Relaxed surfaces of YPt (Pnma)

Miller indices refer to the conventional cell with roughly a = 7.0 Å, b = 4.5 Å, c = 5.6 Å. A slab's termination, or an adsorbate's site, needn't be the most stable one. Unless it was free, the lattice is the bulk crystal's, which may come from another functional.

A (102) slab (16 Pt and 16 Y atoms), relaxed in r2SCAN:
32
Lattice="4.4901 0 0 0 15.2078 0 0 0 24.419" pbc="T T F"
Pt 1.123 13.335 7.953
Y 1.123 4.564 8.144
Pt 1.123 9.717 8.082
Y 1.123 1.004 8.346
Y 3.368 11.647 8.404
Y 3.368 7.888 8.598
Pt 3.368 2.917 8.731
Pt 3.368 14.613 9.157
Pt 1.123 6.669 9.983
Pt 1.123 3 10.593
Y 1.123 13.474 10.733
Y 1.123 9.744 10.796
Y 3.368 4.94 10.906
Y 3.368 1.244 11.294
Pt 3.368 11.639 11.295
Pt 3.368 7.89 11.453
Pt 1.123 0.222 12.966
Y 1.123 6.868 13.125
Pt 1.123 11.681 13.124
Y 1.123 3.172 13.513
Y 3.368 13.576 13.623
Y 3.368 9.846 13.686
Pt 3.368 5.112 13.826
Pt 3.368 1.443 14.436
Pt 1.123 8.707 15.262
Pt 1.123 5.195 15.688
Y 1.123 0.224 15.821
Y 1.123 11.673 16.015
Y 3.368 7.108 16.073
Y 3.368 3.548 16.275
Pt 3.368 13.603 16.337
Pt 3.368 9.985 16.466
